Relaxed structures from a DFT study of Ti(CH3NCH2)(N(CH3)2)3 adsorbed on Si-terminated C49-TiSi2(021) (axes a < c < b)

They can include metastable forms and reference structures, such as a clean host or a free molecule. Learned potentials proposed many of the starting structures, and made any amorphous part.

A slab (C8H23N4Si84Ti43), relaxed in rev-vdW-DF2 with the first 70 atoms held:
162
Lattice="14.5656 0 0 -6.4782 13.0456 0 0 0 27.5" pbc="T T F"
Si 7.088 1.365 6
Si 4.082 3.228 6
Si 1.076 5.092 6
Si -1.93 6.956 6
Si 9.629 8.819 6
Si 6.623 10.683 6
Si 3.616 12.547 6
Si 0.186 0.299 6.371
Si 11.745 2.163 6.371
Si 8.739 4.027 6.371
Si 5.732 5.89 6.371
Si 2.726 7.754 6.371
Si -0.28 9.618 6.371
Si -3.286 11.481 6.371
Ti 4.557 0.638 7.026
Ti 1.551 2.502 7.026
Ti -1.455 4.365 7.026
Ti 10.104 6.229 7.026
Ti 7.098 8.092 7.026
Ti 4.091 9.956 7.026
Ti 1.085 11.82 7.026
Ti 9.312 1.595 7.299
Ti 6.306 3.459 7.299
Ti 3.3 5.322 7.299
Ti 0.293 7.186 7.299
Ti -2.713 9.05 7.299
Ti 8.846 10.913 7.299
Ti 5.84 12.777 7.299
Si 2.124 0.07 7.954
Si -0.882 1.933 7.954
Si 10.677 3.797 7.954
Si 7.671 5.661 7.954
Si 4.665 7.524 7.954
Si 1.658 9.388 7.954
Si -1.348 11.252 7.954
Si 6.78 0.868 8.325
Si 3.774 2.732 8.325
Si 0.768 4.595 8.325
Si -2.238 6.459 8.325
Si 9.321 8.323 8.325
Si 6.315 10.186 8.325
Si 3.309 12.05 8.325
Si 10.971 0.914 9.162
Si 7.964 2.778 9.162
Si 4.958 4.641 9.162
Si 1.952 6.505 9.162
Si -1.054 8.369 9.162
Si -4.061 10.232 9.162
Si 7.499 12.096 9.162
Si 1.062 1.712 9.533
Si 12.621 3.576 9.533
Si 9.615 5.44 9.533
Si 6.608 7.303 9.533
Si 3.602 9.167 9.533
Si 0.596 11.031 9.533
Si -2.41 12.894 9.533
Ti 8.439 0.187 10.188
Ti 5.433 2.051 10.188
Ti 2.427 3.915 10.188
Ti -0.579 5.778 10.188
Ti -3.586 7.642 10.188
Ti 7.974 9.506 10.188
Ti 4.967 11.369 10.188
Ti 13.194 1.145 10.46
Ti 10.188 3.008 10.46
Ti 7.182 4.872 10.46
Ti 4.176 6.736 10.46
Ti 1.169 8.599 10.46
Ti -1.837 10.463 10.46
Ti -4.843 12.326 10.46
Si 2.997 1.471 11.132
Si -0.012 3.343 11.138
Si 8.542 7.059 11.14
Si 5.533 8.933 11.136
Si 2.533 10.796 11.141
Si -0.477 12.661 11.136
Si 11.55 5.197 11.156
Si 10.632 0.371 11.517
Si 7.625 2.23 11.516
Si 4.621 4.099 11.514
Si 1.638 5.965 11.504
Si -1.355 7.878 11.484
Si -4.369 9.749 11.481
Si 7.159 11.574 11.501
Si 0.266 0.446 12.306
Si 11.82 2.281 12.314
Si 8.808 4.143 12.313
Si 5.809 6.011 12.319
Si 2.825 7.887 12.316
Si -0.193 9.769 12.336
Si -3.201 11.63 12.31
Si 4.963 1.294 12.807
Si 1.979 3.143 12.793
Si 7.497 8.766 12.819
Si 4.502 10.622 12.816
Si 1.485 12.477 12.813
Si -1.034 5.018 12.873
Si 10.516 6.871 12.883
Ti 9.34 1.645 13.342
Ti 6.331 3.517 13.325
Ti 3.347 5.381 13.34
Ti 0.386 7.258 13.286
Ti -2.664 9.145 13.326
Ti 8.871 11.023 13.277
Ti 5.884 12.838 13.332
Ti 2.518 0.639 13.601
Ti -0.499 2.546 13.607
Ti 11.026 4.37 13.584
Ti 8.044 6.25 13.586
Ti 5.058 8.137 13.608
Ti 2.025 9.996 13.618
Ti -1.016 11.864 13.586
Si 9.502 8.655 14.218
Si 0.913 4.678 14.328
Si -1.996 6.809 14.269
Si 6.828 0.959 14.36
Si 3.84 2.812 14.366
Si 6.386 10.331 14.352
Si 3.358 12.157 14.361
Si 0.133 0.201 14.618
Si 11.682 2.029 14.622
Si 8.623 3.885 14.618
Si 5.661 5.783 14.634
Si 2.676 7.652 14.629
Si -0.396 9.483 14.65
Si -3.382 11.332 14.73
H 8.569 6.898 15.848
C 8.932 7.969 15.938
H 10.474 5.7 15.96
N -2.15 6.58 16.088
H 11.829 4.531 16.191
H 8.017 8.539 16.209
C 11.439 5.536 16.459
H -0.09 6.946 16.492
Ti -2.935 8.745 16.475
H -0.573 5.236 16.598
H 8.969 10.653 16.61
N -3.483 10.936 16.569
C -0.896 6.272 16.807
H -1.483 11.621 16.857
N 9.928 8.035 16.992
H -2.735 12.865 17.106
H 0.21 8.962 17.154
C -4.813 11.181 17.169
H -5.052 12.26 17.154
C -2.49 11.799 17.259
H 11.265 5.534 17.549
H -1.066 6.385 17.89
N -1.746 8.948 17.972
H 8.956 6.498 18.058
C -0.308 9.105 18.111
C 9.418 7.487 18.238
H -4.826 10.838 18.217
H -2.492 11.588 18.339
H -0.062 10.123 18.473
H 8.633 8.139 18.667
H 0.106 8.385 18.844
H 10.214 7.356 18.982
H -3.477 9.269 19.167
C -2.391 9.137 19.266
H -1.996 10.037 19.776
H -2.207 8.276 19.939

A slab (C8H23N4Si84Ti43), relaxed in rev-vdW-DF2 with the first 70 atoms held:
162
Lattice="14.5656 0 0 -6.4782 13.0456 0 0 0 27.5" pbc="T T F"
Si 7.088 1.365 6
Si 4.082 3.228 6
Si 1.076 5.092 6
Si -1.93 6.956 6
Si 9.629 8.819 6
Si 6.623 10.683 6
Si 3.616 12.547 6
Si 0.186 0.299 6.371
Si 11.745 2.163 6.371
Si 8.739 4.027 6.371
Si 5.732 5.89 6.371
Si 2.726 7.754 6.371
Si -0.28 9.618 6.371
Si -3.286 11.481 6.371
Ti 4.557 0.638 7.026
Ti 1.551 2.502 7.026
Ti -1.455 4.365 7.026
Ti 10.104 6.229 7.026
Ti 7.098 8.092 7.026
Ti 4.091 9.956 7.026
Ti 1.085 11.82 7.026
Ti 9.312 1.595 7.299
Ti 6.306 3.459 7.299
Ti 3.3 5.322 7.299
Ti 0.293 7.186 7.299
Ti -2.713 9.05 7.299
Ti 8.846 10.913 7.299
Ti 5.84 12.777 7.299
Si 2.124 0.07 7.954
Si -0.882 1.933 7.954
Si 10.677 3.797 7.954
Si 7.671 5.661 7.954
Si 4.665 7.524 7.954
Si 1.658 9.388 7.954
Si -1.348 11.252 7.954
Si 6.78 0.868 8.325
Si 3.774 2.732 8.325
Si 0.768 4.595 8.325
Si -2.238 6.459 8.325
Si 9.321 8.323 8.325
Si 6.315 10.186 8.325
Si 3.309 12.05 8.325
Si 10.971 0.914 9.162
Si 7.964 2.778 9.162
Si 4.958 4.641 9.162
Si 1.952 6.505 9.162
Si -1.054 8.369 9.162
Si -4.061 10.232 9.162
Si 7.499 12.096 9.162
Si 1.062 1.712 9.533
Si 12.621 3.576 9.533
Si 9.615 5.44 9.533
Si 6.608 7.303 9.533
Si 3.602 9.167 9.533
Si 0.596 11.031 9.533
Si -2.41 12.894 9.533
Ti 8.439 0.187 10.188
Ti 5.433 2.051 10.188
Ti 2.427 3.915 10.188
Ti -0.579 5.778 10.188
Ti -3.586 7.642 10.188
Ti 7.974 9.506 10.188
Ti 4.967 11.369 10.188
Ti 13.194 1.145 10.46
Ti 10.188 3.008 10.46
Ti 7.182 4.872 10.46
Ti 4.176 6.736 10.46
Ti 1.169 8.599 10.46
Ti -1.837 10.463 10.46
Ti -4.843 12.326 10.46
Si -0.012 3.332 11.138
Si 11.547 5.205 11.138
Si 8.545 7.068 11.141
Si 5.536 8.933 11.136
Si 2.532 10.789 11.13
Si -0.479 12.662 11.139
Si 2.999 1.471 11.155
Si 10.632 0.37 11.514
Si 7.649 2.239 11.505
Si 4.655 4.149 11.485
Si 1.645 6.022 11.482
Si -1.394 7.846 11.503
Si -4.399 9.688 11.518
Si 7.159 11.546 11.517
Si 0.255 0.411 12.311
Si 11.819 2.282 12.318
Si 8.837 4.158 12.315
Si 5.818 6.041 12.333
Si 2.811 7.904 12.312
Si -0.2 9.764 12.305
Si -3.212 11.598 12.313
Si -1.054 5.035 12.824
Si 10.515 6.894 12.817
Si 7.498 8.748 12.815
Si 4.497 10.612 12.806
Si 1.513 12.461 12.791
Si 4.979 1.291 12.881
Si 1.961 3.147 12.882
Ti 9.359 1.653 13.34
Ti 6.393 3.528 13.286
Ti 3.349 5.426 13.33
Ti 0.318 7.293 13.278
Ti -2.669 9.112 13.336
Ti 8.874 10.961 13.342
Ti 5.867 12.833 13.326
Ti 2.475 0.644 13.574
Ti -0.51 2.516 13.575
Ti 11.07 4.408 13.608
Ti 8.038 6.265 13.618
Ti 4.997 8.136 13.587
Ti 2.051 9.962 13.597
Ti -0.966 11.864 13.607
Si 0.957 4.92 14.223
Si 6.928 0.948 14.329
Si 3.993 3.071 14.275
Si -2.167 6.603 14.352
Si 9.371 8.427 14.362
Si 6.361 10.274 14.361
Si 3.374 12.132 14.364
Si 0.08 0.16 14.617
Si 11.677 2.054 14.633
Si 8.688 3.922 14.628
Si 5.618 5.75 14.643
Si -0.329 9.519 14.617
Si -3.351 11.357 14.623
Si 2.633 7.616 14.738
H 0.11 3.173 15.92
H 1.923 1.991 16.043
C 0.406 4.262 15.959
N 3.846 2.911 16.115
H -0.544 4.798 16.176
H 3.289 0.859 16.331
H 5.516 1.634 16.502
C 2.89 1.87 16.549
H 5.892 3.381 16.503
Ti 3.097 5.081 16.485
H 0.406 6.914 16.591
N 2.51 7.277 16.575
C 5.139 2.634 16.785
H 4.439 8.148 16.845
N 1.364 4.476 17.033
H 5.846 6.575 17.183
C 1.166 7.463 17.162
H 0.89 8.534 17.155
H 3.081 9.227 17.226
C 3.438 8.184 17.293
H 2.718 1.93 17.638
H 4.999 2.651 17.875
N 4.33 5.301 17.945
C 5.606 5.986 18.077
H 6.426 5.254 18.223
H 1.161 7.109 18.206
C 0.753 4.238 18.329
H -0.215 4.768 18.393
H 3.5 7.887 18.352
H 0.546 3.16 18.485
H 3.239 3.835 19.037
H 5.608 6.662 18.954
H 1.385 4.597 19.151
C 4.032 4.582 19.178
H 4.925 4.044 19.547
H 3.715 5.276 19.983

A slab (C8H23N4Si84Ti43), relaxed in rev-vdW-DF2 with the first 70 atoms held:
162
Lattice="14.5656 0 0 -6.4782 13.0456 0 0 0 27.5" pbc="T T F"
Si 7.088 1.365 6
Si 4.082 3.228 6
Si 1.076 5.092 6
Si -1.93 6.956 6
Si 9.629 8.819 6
Si 6.623 10.683 6
Si 3.616 12.547 6
Si 0.186 0.299 6.371
Si 11.745 2.163 6.371
Si 8.739 4.027 6.371
Si 5.732 5.89 6.371
Si 2.726 7.754 6.371
Si -0.28 9.618 6.371
Si -3.286 11.481 6.371
Ti 4.557 0.638 7.026
Ti 1.551 2.502 7.026
Ti -1.455 4.365 7.026
Ti 10.104 6.229 7.026
Ti 7.098 8.092 7.026
Ti 4.091 9.956 7.026
Ti 1.085 11.82 7.026
Ti 9.312 1.595 7.299
Ti 6.306 3.459 7.299
Ti 3.3 5.322 7.299
Ti 0.293 7.186 7.299
Ti -2.713 9.05 7.299
Ti 8.846 10.913 7.299
Ti 5.84 12.777 7.299
Si 2.124 0.07 7.954
Si -0.882 1.933 7.954
Si 10.677 3.797 7.954
Si 7.671 5.661 7.954
Si 4.665 7.524 7.954
Si 1.658 9.388 7.954
Si -1.348 11.252 7.954
Si 6.78 0.868 8.325
Si 3.774 2.732 8.325
Si 0.768 4.595 8.325
Si -2.238 6.459 8.325
Si 9.321 8.323 8.325
Si 6.315 10.186 8.325
Si 3.309 12.05 8.325
Si 10.971 0.914 9.162
Si 7.964 2.778 9.162
Si 4.958 4.641 9.162
Si 1.952 6.505 9.162
Si -1.054 8.369 9.162
Si -4.061 10.232 9.162
Si 7.499 12.096 9.162
Si 1.062 1.712 9.533
Si 12.621 3.576 9.533
Si 9.615 5.44 9.533
Si 6.608 7.303 9.533
Si 3.602 9.167 9.533
Si 0.596 11.031 9.533
Si -2.41 12.894 9.533
Ti 8.439 0.187 10.188
Ti 5.433 2.051 10.188
Ti 2.427 3.915 10.188
Ti -0.579 5.778 10.188
Ti -3.586 7.642 10.188
Ti 7.974 9.506 10.188
Ti 4.967 11.369 10.188
Ti 13.194 1.145 10.46
Ti 10.188 3.008 10.46
Ti 7.182 4.872 10.46
Ti 4.176 6.736 10.46
Ti 1.169 8.599 10.46
Ti -1.837 10.463 10.46
Ti -4.843 12.326 10.46
Si 2.995 1.478 11.136
Si -0.008 3.333 11.134
Si 11.541 5.185 11.138
Si 5.543 8.93 11.14
Si 2.528 10.795 11.132
Si -0.475 12.661 11.137
Si 8.535 7.079 11.16
Si 10.634 0.37 11.516
Si 7.629 2.234 11.519
Si 4.616 4.102 11.516
Si 1.627 5.963 11.512
Si -1.357 7.868 11.48
Si -4.392 9.715 11.499
Si 7.164 11.556 11.515
Si 0.259 0.421 12.323
Si 11.828 2.284 12.304
Si 8.812 4.146 12.297
Si 5.803 6.017 12.301
Si 2.808 7.88 12.315
Si -0.192 9.755 12.326
Si -3.209 11.617 12.312
Si 4.966 1.296 12.804
Si 1.969 3.163 12.81
Si -1.035 5.002 12.828
Si 4.479 10.623 12.786
Si 1.495 12.48 12.799
Si 10.498 6.84 12.875
Si 7.498 8.749 12.91
Ti 9.351 1.654 13.323
Ti 6.328 3.514 13.307
Ti 3.345 5.389 13.345
Ti 0.354 7.249 13.307
Ti -2.673 9.123 13.294
Ti 8.882 10.98 13.333
Ti 5.877 12.838 13.333
Ti 2.504 0.678 13.595
Ti -0.497 2.539 13.605
Ti 10.999 4.358 13.575
Ti 8.047 6.215 13.591
Ti 5.03 8.142 13.596
Ti 2.029 9.999 13.601
Ti -0.974 11.86 13.604
Si -2.075 6.691 14.226
Si 6.865 0.985 14.342
Si 6.316 10.343 14.341
Si 3.851 2.833 14.356
Si 0.867 4.702 14.358
Si 9.461 8.437 14.39
Si 3.362 12.168 14.356
Si 0.129 0.184 14.637
Si 11.691 2.042 14.614
Si 5.677 5.791 14.606
Si 2.656 7.653 14.633
Si -0.367 9.488 14.639
Si -3.361 11.368 14.621
Si 8.616 3.922 14.721
H -1.52 5.146 16.031
C -2.183 6.037 16.039
N 9.521 8.301 16.253
H -2.924 8.455 16.427
H 7.42 8.643 16.424
Ti 9.241 6.045 16.466
N 8.495 3.782 16.553
H 6.407 4.211 16.638
H 8.433 10.103 16.603
N 11.113 5.686 16.676
H -1.65 6.783 16.671
H 10.419 2.919 16.828
C 8.365 9.024 16.835
H 9.06 1.767 16.944
H 6.83 2.506 16.915
C -3.833 8.797 16.935
H -3.816 9.903 16.941
C 7.147 3.548 17.103
H 6.399 6.415 17.146
C 9.39 2.795 17.184
H 12.043 4.19 17.858
H 8.365 8.898 17.927
C 11.414 5.091 17.982
H -3.826 8.447 17.981
N 8.284 6.378 18.117
C 6.838 6.532 18.149
H 7.16 3.725 18.191
H 9.365 2.916 18.28
H 10.503 4.792 18.516
H 6.554 7.539 18.513
H -2.589 5.807 18.613
H 6.362 5.793 18.822
C 8.844 6.607 19.436
H 9.94 6.663 19.414
H 8.473 7.563 19.858
H 8.554 5.809 20.149

A slab (C8H23N4Si84Ti43), relaxed in rev-vdW-DF2 with the first 70 atoms held:
162
Lattice="14.5656 0 0 -6.4782 13.0456 0 0 0 27.5" pbc="T T F"
Si 7.088 1.365 6
Si 4.082 3.228 6
Si 1.076 5.092 6
Si -1.93 6.956 6
Si 9.629 8.819 6
Si 6.623 10.683 6
Si 3.616 12.547 6
Si 0.186 0.299 6.371
Si 11.745 2.163 6.371
Si 8.739 4.027 6.371
Si 5.732 5.89 6.371
Si 2.726 7.754 6.371
Si -0.28 9.618 6.371
Si -3.286 11.481 6.371
Ti 4.557 0.638 7.026
Ti 1.551 2.502 7.026
Ti -1.455 4.365 7.026
Ti 10.104 6.229 7.026
Ti 7.098 8.092 7.026
Ti 4.091 9.956 7.026
Ti 1.085 11.82 7.026
Ti 9.312 1.595 7.299
Ti 6.306 3.459 7.299
Ti 3.3 5.322 7.299
Ti 0.293 7.186 7.299
Ti -2.713 9.05 7.299
Ti 8.846 10.913 7.299
Ti 5.84 12.777 7.299
Si 2.124 0.07 7.954
Si -0.882 1.933 7.954
Si 10.677 3.797 7.954
Si 7.671 5.661 7.954
Si 4.665 7.524 7.954
Si 1.658 9.388 7.954
Si -1.348 11.252 7.954
Si 6.78 0.868 8.325
Si 3.774 2.732 8.325
Si 0.768 4.595 8.325
Si -2.238 6.459 8.325
Si 9.321 8.323 8.325
Si 6.315 10.186 8.325
Si 3.309 12.05 8.325
Si 10.971 0.914 9.162
Si 7.964 2.778 9.162
Si 4.958 4.641 9.162
Si 1.952 6.505 9.162
Si -1.054 8.369 9.162
Si -4.061 10.232 9.162
Si 7.499 12.096 9.162
Si 1.062 1.712 9.533
Si 12.621 3.576 9.533
Si 9.615 5.44 9.533
Si 6.608 7.303 9.533
Si 3.602 9.167 9.533
Si 0.596 11.031 9.533
Si -2.41 12.894 9.533
Ti 8.439 0.187 10.188
Ti 5.433 2.051 10.188
Ti 2.427 3.915 10.188
Ti -0.579 5.778 10.188
Ti -3.586 7.642 10.188
Ti 7.974 9.506 10.188
Ti 4.967 11.369 10.188
Ti 13.194 1.145 10.46
Ti 10.188 3.008 10.46
Ti 7.182 4.872 10.46
Ti 4.176 6.736 10.46
Ti 1.169 8.599 10.46
Ti -1.837 10.463 10.46
Ti -4.843 12.326 10.46
Si 2.998 1.481 11.139
Si -0.007 3.342 11.136
Si 11.549 5.207 11.136
Si 8.545 7.06 11.147
Si 2.527 10.794 11.137
Si -0.475 12.661 11.133
Si 5.511 8.914 11.171
Si 10.626 0.388 11.498
Si 7.631 2.225 11.508
Si 4.629 4.117 11.521
Si 1.628 5.97 11.513
Si -1.394 7.835 11.509
Si -4.363 9.712 11.49
Si 7.197 11.614 11.473
Si 0.281 0.454 12.325
Si 11.822 2.305 12.307
Si 8.826 4.138 12.283
Si 5.802 6.044 12.319
Si 2.824 7.891 12.31
Si -0.204 9.742 12.32
Si -3.189 11.619 12.312
Si 4.964 1.298 12.799
Si 1.97 3.171 12.81
Si -1.035 5.018 12.8
Si 1.488 12.486 12.799
Si 10.514 6.864 12.887
Si 7.456 8.714 12.908
Si 4.478 10.635 12.869
Ti 9.352 1.657 13.329
Ti 6.352 3.494 13.299
Ti 3.356 5.389 13.344
Ti 0.316 7.249 13.305
Ti -2.67 9.108 13.348
Ti 8.927 10.989 13.274
Ti 5.866 12.903 13.265
Ti 8.02 6.205 13.546
Ti 2.502 0.681 13.608
Ti -0.499 2.541 13.604
Ti 11.061 4.401 13.592
Ti 2.019 9.998 13.602
Ti -0.965 11.865 13.594
Ti 5.016 8.079 13.772
Si 6.52 10.558 14.172
Si 6.837 0.988 14.348
Si 9.393 8.523 14.315
Si 3.855 2.847 14.359
Si 0.848 4.705 14.362
Si -2.121 6.551 14.352
Si 3.334 12.21 14.361
Si 0.089 0.14 14.636
Si 11.683 2.058 14.623
Si 8.679 3.894 14.581
Si 2.559 7.605 14.591
Si -0.361 9.511 14.635
Si -3.339 11.38 14.623
Si 5.764 5.682 14.751
N 5.376 8.825 16.039
C 6.029 10.154 15.961
N 8.96 8.231 16.149
H 9.432 6.143 16.242
H 5.3 10.934 16.252
Ti 6.812 7.507 16.431
H 10.815 7.217 16.524
H 8.871 10.333 16.548
N 5.803 5.506 16.619
H 3.493 9.641 16.557
H 6.148 3.408 16.713
H 3.769 6.123 16.707
C 9.735 7.091 16.715
H 6.872 10.272 16.671
H 7.616 4.405 16.894
H -4.142 9.567 16.94
C 4.229 8.929 16.969
C 9.328 9.424 16.96
C 6.548 4.343 17.147
H 3.725 7.968 17.101
H 4.069 4.481 17.285
C 4.477 5.507 17.273
H 9.575 7.044 17.8
H 4.549 9.299 17.955
H 9.01 9.277 18.001
H 6.438 4.292 18.24
H 4.558 5.878 18.309
N 7.026 7.602 18.376
H 6.457 9.648 18.548
H 7.937 5.714 18.719
C 6.713 8.782 19.169
C 7.526 6.567 19.267
H 7.579 9.072 19.796
H 6.733 6.193 19.946
H 8.334 6.966 19.913
H 5.868 8.594 19.863
